Relaxed structures from a DFT study of an ordered monolayer of the aminosilane C12H29NSi (O-H* + R-SiMe2(NMe2) → O-SiMe2R* + HNMe2, R = octyl) on hydroxylated α-Al2O3(0001), with 15.3 bridging OH per nm²

They can include metastable forms, forms that only their symmetry keeps from distorting, and reference structures, such as a clean host or a free molecule. Many lattices were held, and may come from another functional. Learned potentials proposed many of the starting structures, and made any amorphous part.

A free molecule (12 C, 29 H, 1 N and 1 Si atoms), relaxed in rev-vdW-DF2:
43
pbc="F F F"
C -1.925 0.978 -3.359
N -1.055 -0.153 -3.633
C -1.576 -0.991 -4.7
Si 0.667 -0.008 -3.376
C 1.502 1.098 -4.658
C 1.427 -1.726 -3.467
C 0.949 0.737 -1.668
C 0.326 -0.044 -0.504
C 0.575 0.598 0.863
C -0.015 -0.194 2.029
C 0.243 0.449 3.392
C -0.324 -0.351 4.565
C -0.062 0.293 5.926
C -0.626 -0.518 7.092
H -1.547 1.567 -2.511
H -2.032 1.663 -4.23
H -2.941 0.627 -3.096
H -1.663 -0.451 -5.669
H -0.933 -1.869 -4.857
H -2.587 -1.36 -4.442
H 1.368 0.7 -5.677
H 2.585 1.184 -4.474
H 1.081 2.117 -4.64
H 1.423 -2.134 -4.49
H 2.478 -1.684 -3.138
H 0.898 -2.437 -2.814
H 0.588 1.784 -1.655
H 2.045 0.811 -1.524
H 0.727 -1.075 -0.493
H -0.762 -0.15 -0.666
H 1.665 0.716 1.015
H 0.155 1.622 0.864
H -1.105 -0.311 1.879
H 0.406 -1.218 2.024
H -0.189 1.468 3.402
H 1.333 0.579 3.533
H 0.108 -1.371 4.554
H -1.415 -0.481 4.428
H -0.496 1.31 5.936
H 1.028 0.426 6.059
H -0.183 -1.528 7.122
H -0.424 -0.034 8.06
H -1.717 -0.638 6.998

A free molecule (12 C, 29 H, 1 N and 1 Si atoms), relaxed in rev-vdW-DF2:
43
pbc="F F F"
C 0.054 -0.555 -5.877
N 0.62 -0.383 -4.548
C 2.003 0.061 -4.608
Si -0.402 0.091 -3.212
C -1.963 -0.956 -3.262
C -0.892 1.912 -3.3
C 0.544 -0.219 -1.609
C -0.271 0.024 -0.329
C 0.528 -0.228 0.953
C -0.27 0.025 2.231
C 0.53 -0.226 3.509
C -0.262 0.044 4.788
C 0.538 -0.205 6.067
C -0.264 0.078 7.337
H 0.038 0.39 -6.464
H 0.65 -1.286 -6.455
H -0.974 -0.937 -5.819
H 2.118 1.049 -5.108
H 2.435 0.139 -3.6
H 2.614 -0.664 -5.178
H -2.594 -0.726 -4.135
H -1.723 -2.03 -3.287
H -2.574 -0.765 -2.365
H -1.41 2.135 -4.248
H -0.006 2.567 -3.244
H -1.569 2.197 -2.479
H 0.917 -1.261 -1.622
H 1.443 0.425 -1.584
H -1.166 -0.625 -0.322
H -0.648 1.063 -0.314
H 0.897 -1.271 0.949
H 1.429 0.415 0.949
H -0.639 1.068 2.232
H -1.172 -0.617 2.233
H 0.89 -1.272 3.516
H 1.437 0.408 3.501
H -0.619 1.092 4.781
H -1.17 -0.587 4.797
H 0.89 -1.253 6.076
H 1.447 0.422 6.054
H -0.601 1.127 7.365
H -1.162 -0.559 7.387
H 0.33 -0.108 8.244

A free molecule (12 C, 29 H, 1 N and 1 Si atoms), relaxed in rev-vdW-DF2:
43
pbc="F F F"
C 2.197 0.881 -3.366
N 1.199 -0.116 -3.71
C 1.725 -1.469 -3.64
Si -0.518 0.133 -3.511
C -0.88 1.971 -3.649
C -1.438 -0.798 -4.862
C -1.111 -0.512 -1.834
C -0.384 0.112 -0.634
C -0.82 -0.456 0.717
C -0.097 0.175 1.907
C -0.534 -0.392 3.257
C 0.187 0.24 4.448
C -0.254 -0.324 5.799
C 0.472 0.317 6.98
H 3.071 0.8 -4.04
H 2.577 0.77 -2.326
H 1.79 1.896 -3.469
H 0.97 -2.2 -3.966
H 2.05 -1.75 -2.613
H 2.604 -1.581 -4.302
H -1.968 2.134 -3.588
H -0.535 2.38 -4.612
H -0.415 2.56 -2.843
H -1.249 -1.883 -4.825
H -2.525 -0.654 -4.755
H -1.142 -0.439 -5.859
H -2.203 -0.352 -1.74
H -0.972 -1.611 -1.816
H -0.542 1.207 -0.628
H 0.708 -0.033 -0.747
H -0.649 -1.55 0.721
H -1.911 -0.317 0.834
H -0.266 1.268 1.898
H 0.994 0.035 1.787
H -0.364 -1.486 3.266
H -1.625 -0.252 3.375
H 0.02 1.334 4.438
H 1.278 0.097 4.333
H -1.344 -0.182 5.911
H -0.087 -1.416 5.807
H 0.293 1.404 7.011
H 0.138 -0.104 7.94
H 1.56 0.163 6.906

A free molecule (12 C, 29 H, 1 N and 1 Si atoms), relaxed in rev-vdW-DF2:
43
pbc="F F F"
C 2.121 -0.585 -3.088
N 0.984 -0.443 -3.982
C 1.393 -0.028 -5.316
Si -0.594 0.034 -3.397
C -0.776 1.911 -3.311
C -1.891 -0.633 -4.583
C -0.863 -0.709 -1.681
C -0.341 0.099 -0.483
C -0.587 -0.585 0.863
C -0.055 0.208 2.056
C -0.319 -0.465 3.403
C 0.23 0.318 4.595
C -0.04 -0.351 5.943
C 0.516 0.441 7.125
H 2.858 -1.289 -3.517
H 2.655 0.374 -2.905
H 1.805 -0.989 -2.116
H 2.112 -0.752 -5.741
H 0.528 0.016 -5.994
H 1.886 0.969 -5.326
H -0.006 2.363 -2.665
H -1.761 2.204 -2.911
H -0.679 2.364 -4.312
H -1.777 -0.235 -5.602
H -1.844 -1.732 -4.643
H -2.9 -0.354 -4.237
H -0.435 -1.729 -1.669
H -1.955 -0.851 -1.566
H -0.821 1.095 -0.472
H 0.742 0.293 -0.591
H -0.12 -1.588 0.851
H -1.673 -0.757 0.989
H 1.034 0.365 1.933
H -0.51 1.217 2.057
H 0.124 -1.479 3.397
H -1.408 -0.61 3.531
H -0.209 1.334 4.599
H 1.32 0.458 4.47
H -1.129 -0.488 6.067
H 0.396 -1.366 5.937
H 1.607 0.565 7.039
H 0.071 1.448 7.171
H 0.31 -0.059 8.083

A slab (21 Al, 20 C, 53 H, 36 O and 2 Si atoms), relaxed in rev-vdW-DF2 with the first 15 atoms held:
132
Lattice="2.6948 7.7793 0 -5.3896 6.2234 0 0 0 42" pbc="T T F"
Al -0.897 4.668 1
Al -5.389 6.224 1
Al -1.796 9.335 1
O -0.621 3.009 1.137
O -2.472 5.258 1.137
O 0.401 5.737 1.137
O -4.091 7.293 1.137
O -1.519 7.677 1.137
O 1.121 8.369 1.137
O -3.37 9.925 1.137
O -0.498 10.404 1.137
O -2.417 12.344 1.137
Al 0.899 2.594 2.002
Al -3.592 4.149 2.002
Al 0.001 7.261 2.002
Al -1.795 2.077 2.299
Al 1.797 5.188 2.301
Al -2.695 6.741 2.3
O -0.222 1.627 3.305
O -2.192 3.671 3.293
O 0.614 4.045 3.303
O -3.877 5.598 3.308
O -1.114 6.29 3.299
O 1.404 6.783 3.299
O -3.093 8.335 3.284
O -0.276 8.713 3.294
O -2.013 10.961 3.302
Al 0.001 0.007 4.195
Al -0.899 4.67 4.185
Al -1.794 9.329 4.162
Al 0.891 2.593 4.64
Al 0.009 7.262 4.638
Al -0.899 11.926 4.642
O -0.636 3.236 5.524
O -2.281 5.138 5.504
O 0.231 5.64 5.509
O -4.275 7.186 5.492
O -1.523 7.901 5.477
O 1.309 8.244 5.527
O -3.173 9.807 5.477
O -0.654 10.301 5.501
O -2.438 12.568 5.529
Al -2.691 6.747 6.404
Al -3.576 11.39 6.424
Al -1.776 2.071 6.467
Al -1.797 9.351 6.74
Al -0.922 4.68 6.794
Al 2.668 7.774 6.818
O 0.669 4.241 7.555
O -3.82 5.749 7.569
O -1.289 6.252 7.633
H -0.535 6.889 7.632
O -0.256 8.853 7.585
O -2.173 10.894 7.606
H -1.451 11.565 7.621
O -0.383 1.557 7.656
H 0.382 2.178 7.652
O -2.949 8.247 7.658
O -1.981 3.564 7.843
O 1.63 6.738 7.944
H 0.898 4.322 8.491
H -3.644 5.925 8.506
H -2.573 7.94 8.503
H -0.135 9.061 8.525
Si -1.89 3.538 9.522
Si 1.676 6.71 9.616
H 0.521 2.724 9.67
H -2.174 5.997 9.718
H -3.132 10.42 9.751
H -1.153 9.781 9.902
H -4.471 6.821 9.974
H -0.801 7.381 10.001
H 0.273 4.428 10.112
C -0.148 3.427 10.173
H -3.648 5.105 10.18
C -2.563 5.115 10.233
H 0.387 9.035 10.27
C -3.014 11.342 10.323
C -0.184 9.956 10.394
H -1.941 11.486 10.407
C 0.005 0.282 10.497
H -0.6 1.188 10.495
C 0.018 6.878 10.525
H -0.35 5.902 10.845
H -0.146 3.187 11.243
H -2.305 5.194 11.3
H -3.412 11.189 11.34
H 0.217 7.435 11.456
C -0.467 10.103 11.917
C -5.059 6.158 11.965
H -3.118 7.118 12.072
H -1.25 10.859 12.081
H -1.956 12.917 12.058
H -0.916 9.15 12.263
H -1.632 3.693 12.618
C -4.064 7.105 12.646
H 2.089 7.698 12.557
H -4.437 8.146 12.63
H -1.144 1.997 12.655
C -1.994 2.672 12.839
H -3.458 5.63 14.108
C -3.788 6.688 14.091
H -1.768 7.435 14.297
C 0.355 10.39 14.328
H -0.591 10.932 14.522
H 0.173 9.34 14.625
H -4.738 6.714 14.663
H -3.018 8.62 14.701
C -2.747 7.55 14.803
H -0.258 2.735 14.899
H -1.109 4.282 14.927
C -1.218 3.208 15.181
C -2.602 7.208 16.287
H -2.384 6.127 16.396
H -0.538 7.792 16.541
C -1.416 3.065 16.689
H -3.574 7.373 16.791
H -1.695 9.096 16.821
H -1.489 1.992 16.949
H -2.384 3.516 16.983
C -1.519 8.018 16.999
H 0.676 3.267 17.187
H -0.229 4.782 17.25
C -0.289 3.706 17.501
C -1.461 7.751 18.502
H -1.271 6.685 18.71
C -0.466 3.534 19.009
H -2.414 8.018 18.988
H -0.663 8.334 18.988
H -0.495 2.467 19.283
H -1.41 3.989 19.351
H 0.355 4.004 19.573

A slab (21 Al, 20 C, 53 H, 36 O and 2 Si atoms), relaxed in rev-vdW-DF2 with the first 15 atoms held:
132
Lattice="2.6948 7.7793 0 -5.3896 6.2234 0 0 0 42" pbc="T T F"
Al -0.897 4.668 1
Al -5.389 6.224 1
Al -1.796 9.335 1
O -0.621 3.009 1.137
O -2.472 5.258 1.137
O 0.401 5.737 1.137
O -4.091 7.293 1.137
O -1.519 7.677 1.137
O 1.121 8.369 1.137
O -3.37 9.925 1.137
O -0.498 10.404 1.137
O -2.417 12.344 1.137
Al 0.899 2.594 2.002
Al -3.592 4.149 2.002
Al 0.001 7.261 2.002
Al -1.795 2.077 2.299
Al 1.797 5.189 2.301
Al -2.695 6.741 2.3
O -0.223 1.626 3.306
O -2.192 3.67 3.291
O 0.614 4.045 3.302
O -3.879 5.597 3.31
O -1.113 6.29 3.298
O 1.405 6.784 3.302
O -3.093 8.335 3.283
O -0.274 8.713 3.295
O -2.013 10.961 3.303
Al 0 0.008 4.203
Al -0.9 4.669 4.181
Al -1.793 9.329 4.161
Al 0.89 2.591 4.637
Al 0.009 7.261 4.639
Al -0.899 11.927 4.643
O -0.635 3.237 5.52
O -2.279 5.141 5.497
O 0.236 5.64 5.51
O -4.279 7.186 5.489
O -1.523 7.902 5.472
O 1.307 8.238 5.538
O -3.17 9.804 5.474
O -0.655 10.305 5.503
O -2.44 12.564 5.54
Al -2.695 6.749 6.397
Al -3.571 11.375 6.417
Al -1.774 2.076 6.466
Al -1.796 9.349 6.739
Al -0.918 4.687 6.787
Al 2.659 7.766 6.84
O 0.673 4.248 7.548
H 0.392 2.175 7.641
O -3.819 5.755 7.558
O -1.284 6.259 7.62
H -0.535 6.9 7.63
O -0.255 8.855 7.578
O -2.181 10.883 7.627
H -1.464 11.558 7.641
O -0.381 1.564 7.657
O -2.954 8.249 7.651
O -1.978 3.576 7.833
O 1.663 6.74 8.022
H 0.926 4.292 8.48
H -3.653 5.935 8.496
H -2.591 7.955 8.506
H -0.144 9.085 8.515
Si -1.886 3.588 9.51
H -2.263 6.029 9.582
H 0.492 2.734 9.673
Si 1.676 6.734 9.696
H -0.82 7.382 9.911
H 0.25 9.048 10.036
H -1.201 10.019 9.978
H -3.049 10.478 9.992
H 0.309 4.463 10.06
H -3.712 5.087 10.079
H -4.526 6.891 10.069
C -0.145 3.48 10.157
C -2.628 5.172 10.156
C -0.174 10.003 10.36
H -0.695 1.247 10.514
C -0.039 6.877 10.49
C -0.065 0.359 10.569
C -3.038 11.409 10.567
H -0.428 5.897 10.762
H -2.009 11.57 10.89
H -0.144 3.269 11.235
H -2.401 5.353 11.213
H 0.082 7.415 11.443
H -3.63 11.258 11.487
C -0.165 9.907 11.92
C -5.166 6.29 12.054
H -4.62 5.342 12.165
H -3.383 7.498 12.235
H 0.574 9.138 12.193
H -1.142 9.502 12.247
H -1.58 3.801 12.45
H 1.97 7.691 12.604
H 0.53 2.127 12.699
H -3.289 4.115 12.737
C -2.515 3.334 12.801
C -4.349 7.372 12.765
C -4.09 7.05 14.237
C -2.313 2.951 14.274
H -3.731 6.007 14.329
H 0.822 9.716 14.339
H -2.1 7.878 14.38
H -0.396 3.909 14.501
H -3.386 9.039 14.736
H -5.047 7.09 14.795
H -0.594 10.671 14.793
H -1.763 4.966 14.86
C -3.076 7.986 14.894
C -1.388 3.933 14.996
C -2.89 7.731 16.39
C -1.213 3.652 16.487
H -0.837 8.39 16.502
H -0.926 2.591 16.63
H -2.655 6.661 16.552
H 0.81 4.39 16.653
H -2.019 9.657 16.844
H -3.848 7.913 16.916
H -2.186 3.775 17.002
H -0.429 5.609 16.968
C -1.793 8.589 17.022
C -0.166 4.55 17.149
C -1.625 8.342 18.521
C -0.029 4.302 18.65
H -1.366 7.29 18.723
H 0.247 3.254 18.854
H -0.83 8.972 18.949
H 0.741 4.946 19.102
H -2.558 8.565 19.065
H -0.98 4.5 19.172

A slab (21 Al, 20 C, 53 H, 36 O and 2 Si atoms), relaxed in rev-vdW-DF2 with the first 15 atoms held:
132
Lattice="2.6948 7.7793 0 -5.3896 6.2234 0 0 0 42" pbc="T T F"
Al -0.897 4.668 1
Al -5.389 6.224 1
Al -1.796 9.335 1
O -0.621 3.009 1.137
O -2.472 5.258 1.137
O 0.401 5.737 1.137
O -4.091 7.293 1.137
O -1.519 7.677 1.137
O 1.121 8.369 1.137
O -3.37 9.925 1.137
O -0.498 10.404 1.137
O -2.417 12.344 1.137
Al 0.899 2.594 2.002
Al -3.592 4.149 2.002
Al 0.001 7.261 2.002
Al -2.694 6.746 2.299
Al 0.897 9.853 2.301
Al -3.591 11.41 2.299
O -0.216 1.626 3.299
O -2.192 3.665 3.291
O 0.618 4.043 3.301
O -3.87 5.602 3.29
O -1.12 6.298 3.305
O 1.401 6.783 3.286
O -3.087 8.34 3.298
O -0.287 8.711 3.313
O -2.014 10.955 3.308
Al -0.897 4.669 4.174
Al -5.386 6.222 4.163
Al -1.799 9.337 4.212
Al 0.896 2.598 4.639
Al 0 7.272 4.644
Al -0.895 11.91 4.632
O -0.636 3.232 5.512
O -2.282 5.121 5.488
O 0.227 5.629 5.474
O -4.245 7.202 5.497
O -1.541 7.909 5.549
O 1.315 8.265 5.493
O -3.181 9.792 5.523
O -0.672 10.297 5.526
O -2.41 12.582 5.478
Al -2.671 6.694 6.387
Al -3.58 11.422 6.397
Al -1.79 2.084 6.468
Al -0.006 0.033 6.745
Al -0.896 4.673 6.775
Al -1.836 9.334 6.866
O -0.373 1.563 7.633
H 0.345 2.239 7.642
O 0.676 4.195 7.554
O -3.83 5.814 7.587
O -1.295 6.246 7.577
O 1.543 6.698 7.649
H -0.548 6.885 7.632
O -0.231 8.905 7.619
O -2.192 10.949 7.603
H -1.436 11.578 7.591
O -1.961 3.604 7.827
O -2.83 8.332 8.072
H 0.871 4.317 8.496
H -3.685 6.183 8.475
H 1.906 6.392 8.5
H 0.01 8.949 8.557
Si -2.004 3.745 9.5
H -0.113 5.472 9.637
H -1.693 12.397 9.594
Si -2.927 8.36 9.74
H -3.415 10.853 9.833
H -4.853 6.623 9.9
H -1.524 10.686 9.851
H -0.337 2.088 9.962
H -1.678 6.098 10.007
C -1.052 5.221 10.134
C -1.073 11.647 10.085
H 0.846 9.12 10.213
H -0.531 7.714 10.288
C -1.302 2.267 10.434
H 0.612 3.664 10.447
C -3.695 9.953 10.393
C -3.983 6.97 10.472
H -3.385 6.106 10.766
C -1.338 8.26 10.801
H -0.985 9.29 10.911
H -0.844 5.085 11.208
H -1.137 11.798 11.171
H -4.384 7.382 11.409
H -3.335 10.12 11.42
C -1.099 2.375 11.972
H -0.157 2.919 12.172
H -1.751 6.632 12.216
C -1.452 7.691 12.238
H -0.936 1.353 12.367
H -2.282 4.101 12.575
H -0.467 10.352 12.63
H -0.432 7.696 12.675
C -2.181 3.031 12.835
H -3.438 8.246 12.942
C -2.382 8.408 13.222
H -2.227 9.502 13.189
C -1.905 2.932 14.335
H -0.943 3.428 14.576
H 0.915 9.647 14.618
H -2.166 6.813 14.67
C -2.18 7.921 14.658
H -3.142 4.618 14.893
H -1.293 10.848 14.884
H -1.182 8.24 15.017
C -3.032 3.55 15.165
H -4.239 8.007 15.3
H -3.352 9.517 15.538
C -3.26 8.416 15.619
C -2.841 3.43 16.676
H 0.04 10.149 16.937
H -1.932 3.982 16.983
H -2.851 6.942 17.149
C -3.006 8.036 17.077
H -4.23 4.998 17.217
H -2.251 11.165 17.16
H -2.059 8.498 17.42
C -1.347 11.719 17.476
H 0.304 1.774 17.653
H 1.105 3.317 17.956
C -4.141 8.445 18.015
C -1.163 11.581 18.986
H -2.982 4.374 19.331
H -1.002 10.528 19.269
H -3.782 6.939 19.549
C -3.897 8.032 19.465
H -2.042 11.945 19.54
H -2.976 8.493 19.859
H 0.662 2.108 20.122

A slab (28 Al, 20 C, 56 H, 48 O and 2 Si atoms), relaxed in rev-vdW-DF2 with the first 20 atoms held:
154
Lattice="-8.9827 3.1117 0 -2.6948 -7.7793 0 0 0 42" pbc="T T F"
Al -3.592 -3.111 1
Al -8.084 -1.556 1
Al 0.001 0 1
Al -4.49 1.556 1
O -4.269 -7.189 1.137
O -8.76 -5.633 1.137
O -5.887 -5.154 1.137
O -3.316 -4.77 1.137
O -10.379 -3.598 1.137
O -7.807 -3.214 1.137
O -5.167 -2.522 1.137
O -2.294 -2.043 1.137
O -9.658 -0.966 1.137
O -6.785 -0.487 1.137
O -4.214 -0.102 1.137
O -8.705 1.453 1.137
Al -1.796 -5.186 2.002
Al -6.287 -3.63 2.002
Al -2.694 -0.518 2.002
Al -7.185 1.038 2.002
Al -4.492 -5.704 2.301
Al -8.98 -4.147 2.302
Al -5.39 -1.037 2.301
Al -9.879 0.519 2.298
O -2.912 -6.158 3.301
O -7.401 -4.6 3.314
O -4.892 -4.117 3.295
O -2.077 -3.734 3.295
O -9.38 -2.553 3.3
O -6.576 -2.184 3.301
O -3.811 -1.485 3.294
O -1.296 -0.992 3.294
O -8.306 0.067 3.297
O -5.783 0.554 3.298
O -2.978 0.936 3.303
O -7.463 2.492 3.293
Al -11.67 -4.668 4.17
Al -3.596 -3.113 4.167
Al -8.085 -1.553 4.191
Al -4.492 1.552 4.194
Al -1.8 -5.182 4.64
Al -2.691 -0.513 4.636
Al -7.183 1.036 4.636
Al -6.296 -3.635 4.652
O -4.1 -7.285 5.525
O -6.061 -5.275 5.538
O -3.32 -4.546 5.496
O -10.552 -3.693 5.512
O -7.835 -2.994 5.533
O -4.978 -2.625 5.474
O -2.473 -2.148 5.484
O -9.478 -1.086 5.521
O -6.979 -0.599 5.487
O -4.195 0.122 5.525
O -8.712 1.687 5.474
O -5.871 2.024 5.497
Al -8.976 -4.172 6.447
Al -5.395 -1.036 6.41
Al -9.871 0.524 6.414
Al -4.485 -5.691 6.474
Al -3.606 -3.081 6.747
Al -2.712 -7.751 6.751
Al -7.177 -6.219 6.809
Al -8.121 -1.55 6.813
O -10.152 -5.128 7.581
O -7.605 -4.662 7.644
O -4.76 -4.186 7.621
H -6.853 -4.022 7.642
O -2.066 -3.571 7.607
O -6.53 -2.017 7.564
O -1.17 -1.097 7.617
O -5.682 0.45 7.627
H -7.699 0.636 7.643
O -3.096 -6.22 7.666
H -2.363 -5.558 7.666
O -4.005 -1.554 7.661
H -3.224 -0.954 7.665
O -8.479 0.029 7.65
O -5.701 -6.606 7.883
O -9.182 -2.618 7.901
H -9.999 -4.933 8.519
H -4.482 -4.424 8.521
H -1.915 -3.323 8.533
H -6.299 -1.946 8.501
H -0.836 -1.379 8.485
H -5.434 0.154 8.518
Si -5.606 -6.659 9.559
H -7.867 -5.696 9.648
Si -9.108 -2.618 9.573
H -6.785 -3.579 9.752
H -2.892 -1.396 9.81
H -9.21 -0.15 9.902
H -3.437 -5.388 9.978
H -11.165 -3.996 9.974
H -9.708 -5.003 10.171
H -1.284 -0.708 10.217
H -1.825 -3.97 10.348
C -7.37 -2.816 10.279
H -6.821 -1.862 10.287
C -2.37 -0.544 10.271
C -4.457 -5.391 10.383
H -4.854 -4.36 10.398
C -10.14 -4.004 10.384
C -9.715 -1.01 10.368
C -4.594 1.488 10.369
H -5.082 -0.656 10.519
H -6.487 0.416 10.629
C -5.424 0.314 10.932
H -7.068 -5.596 11.2
H -7.447 -3.122 11.335
H -2.628 -0.537 11.346
H -4.39 -5.699 11.443
H -9.43 -1.024 11.436
C -10.204 -3.902 11.922
H -8 1.78 12.142
H -10.629 -2.927 12.225
H -0.408 -0.25 12.227
H -9.182 -3.935 12.345
C -5.376 0.225 12.462
C -8.34 2.754 12.547
H -5.838 -1.879 12.623
H -7.25 -0.82 12.638
H -4.325 0.121 12.795
H -5.734 1.186 12.879
C -6.216 -0.919 13.022
C -8.29 2.706 14.073
H -8.909 0.638 14.189
H -1.252 -1.315 14.328
H -9.942 -5.236 14.407
H -11.288 -4.093 14.489
C -6.267 -1.003 14.547
H -6.928 -3.061 14.581
H -8.24 -1.879 14.624
C -9.189 1.608 14.644
H -5.252 -1.197 14.945
C -7.228 -2.092 15.024
H -6.58 -0.027 14.963
H -9.84 -0.558 16.214
C -9.134 1.483 16.165
H -2.125 -2.463 16.442
C -7.312 -2.242 16.542
H -8.094 1.262 16.476
H -8.116 -4.271 16.559
H -9.356 -3.001 16.623
H -0.405 -0.656 16.626
C -1.082 -2.711 16.715
H -6.317 -2.52 16.935
C -8.349 -3.277 16.977
H -7.554 -1.262 16.991
H -8.393 -3.375 18.072
C -9.956 0.23 18.229
H -8.927 -0.031 18.525
H -1.636 -3.679 18.598
H -1.241 -1.95 18.754

A slab (28 Al, 20 C, 56 H, 48 O and 2 Si atoms), relaxed in rev-vdW-DF2 with the first 20 atoms held:
154
Lattice="8.9827 -3.1117 0 -1.7965 9.3351 0 0 0 42" pbc="T T F"
Al 4.492 -1.556 1
Al 0.001 0 1
Al 3.594 3.112 1
Al -0.897 4.668 1
O 7.409 -2.522 1.137
O 2.917 -0.966 1.137
O 5.79 -0.487 1.137
O 8.362 -0.103 1.137
O 1.299 1.069 1.137
O 3.871 1.453 1.137
O 6.511 2.146 1.137
O 2.019 3.702 1.137
O 4.892 4.181 1.137
O 7.464 4.565 1.137
O 0.401 5.737 1.137
O 2.972 6.121 1.137
Al 5.39 1.038 2.002
Al 0.899 2.593 2.002
Al 4.492 5.705 2.002
Al 0.001 7.261 2.002
Al 7.187 -1.036 2.298
Al 2.694 0.518 2.3
Al 6.29 3.633 2.302
Al 1.796 5.186 2.301
O 4.275 0.07 3.287
O 6.794 0.558 3.294
O -0.222 1.626 3.302
O 2.297 2.117 3.299
O 5.111 2.494 3.296
O 0.617 4.047 3.301
O 3.377 4.73 3.304
O 5.892 5.224 3.302
O -1.112 6.293 3.312
O 1.395 6.776 3.292
O 4.212 7.155 3.291
O -0.29 8.71 3.303
Al 8.98 -3.107 4.191
Al 3.598 3.11 4.177
Al -0.897 4.665 4.189
Al 2.694 7.778 4.161
Al 5.395 1.044 4.634
Al 0.901 2.594 4.639
Al 4.488 5.705 4.641
Al -0.008 7.257 4.652
O 3.107 -1.063 5.467
O 5.611 -0.594 5.473
O 1.107 0.957 5.49
O 3.869 1.688 5.484
O 6.705 2.034 5.496
O -0.604 3.234 5.518
O 2.189 3.602 5.529
O 4.719 4.086 5.527
O 7.439 4.78 5.542
O 0.226 5.616 5.532
O 2.965 6.345 5.486
O 5.794 6.689 5.519
Al 7.19 -1.037 6.416
Al 2.695 0.525 6.404
Al 6.295 3.603 6.467
Al 1.803 5.204 6.466
Al 4.477 -1.514 6.738
Al 3.573 3.145 6.768
Al -0.89 4.672 6.798
Al 7.155 6.215 6.81
O 6.016 -2.023 7.585
O 1.562 -0.469 7.571
O 6.881 0.453 7.595
O 2.423 2.012 7.631
H 0.387 2.153 7.645
O 5.112 2.661 7.614
H 3.911 5.36 7.649
O 1.525 6.712 7.595
O 8.579 -1.549 7.652
O 4.085 0.011 7.661
H 4.855 0.631 7.671
O 7.672 3.102 7.666
O 3.186 4.689 7.666
H -0.561 6.857 7.663
O 0.591 4.276 7.866
O 6.101 5.154 7.912
H 6.136 -1.794 8.519
H 1.784 -0.329 8.503
H 7.116 0.214 8.507
H 2.787 1.711 8.483
H 1.738 6.515 8.52
H 5.308 2.825 8.55
Si 0.68 4.254 9.54
Si 6.096 5.226 9.583
H 0.613 0.815 9.733
H 8.071 -0.747 9.761
H 3.07 3.572 9.849
H 3.661 5.808 9.873
H -0.055 6.634 9.889
H 6.835 2.895 10.004
H 7.213 0.769 10.243
H 1.948 2.236 10.176
H 6.472 -2.095 10.277
C 0.403 -0.092 10.314
C 8.171 0.225 10.268
H 5.093 3.012 10.349
C 2.119 3.315 10.336
C 0.693 5.973 10.345
C 4.609 6.139 10.318
H 1.67 6.487 10.352
H -0.478 8.632 10.394
C 6.064 3.535 10.467
H 8.369 0.003 11.33
H 0.151 0.233 11.337
H 0.425 5.845 11.408
H 4.579 5.891 11.393
C 2.203 3.557 11.858
C 6.341 3.664 11.983
H 7.522 1.879 12.138
H 2.814 4.455 12.06
H 3.733 2.054 12.161
H 7.197 4.341 12.153
H 1.206 3.78 12.287
H 2.09 1.497 12.487
H 5.827 1.623 12.537
H 5.477 4.135 12.487
C 2.773 2.359 12.62
C 6.667 2.333 12.663
C 7.032 2.448 14.142
C 2.977 2.62 14.111
H -0.671 3.819 14.111
H 3.73 3.422 14.243
H -1.135 6.302 14.257
H 4.318 0.95 14.409
H 2.037 3.012 14.547
H 6.66 0.375 14.644
C 7.484 1.109 14.729
H 6.176 2.842 14.721
H 2.63 0.6 14.798
C 3.414 1.377 14.886
H 0.175 2.51 16.102
C 7.948 1.187 16.183
H -0.189 5.009 16.259
C 3.704 1.641 16.363
H 4.476 2.431 16.448
H 5.065 -0.014 16.621
H 7.52 -0.867 16.707
C 8.375 -0.167 16.752
H 7.138 1.608 16.809
H 2.797 2.05 16.85
H 3.393 -0.383 17.054
C 4.171 0.4 17.123
C -0.091 3.034 18.188
H 0.785 3.7 18.251
C 4.49 0.682 18.59
H 0.21 2.048 18.574
H 5.28 1.446 18.683
H 8.119 0.324 18.862
H 4.836 -0.222 19.114
H 3.602 1.06 19.123
